Relaxed surfaces of TaTeS (P-3m1)

Miller indices refer to the conventional cell with roughly a = 3.5 Å, c = 12.8 Å. A slab's termination, or an adsorbate's site, needn't be the most stable one. Unless it was free, the lattice is the bulk crystal's, which may come from another functional.

A (0001) slab (2 S, 2 Ta and 2 Te atoms), relaxed in r2SCAN+D4:
6
Lattice="3.5344 0 0 -1.7672 3.0609 0 0 0 24.4335" pbc="T T F"
Te 0 2.041 7.448
Ta 0 0 9.358
S 1.767 1.02 10.745
S 0 2.041 13.688
Ta 0 0 15.076
Te 1.767 1.02 16.985

A (0001) slab (2 S, 2 Ta and 2 Te atoms), relaxed in r2SCAN+D4:
6
Lattice="3.5344 0 0 -1.7672 3.0609 0 0 0 25.1468" pbc="T T F"
S 0 2.041 7.429
Ta 0 0 8.815
Te 1.767 1.02 10.728
Te 0 2.041 14.419
Ta 0 0 16.332
S 1.767 1.02 17.717
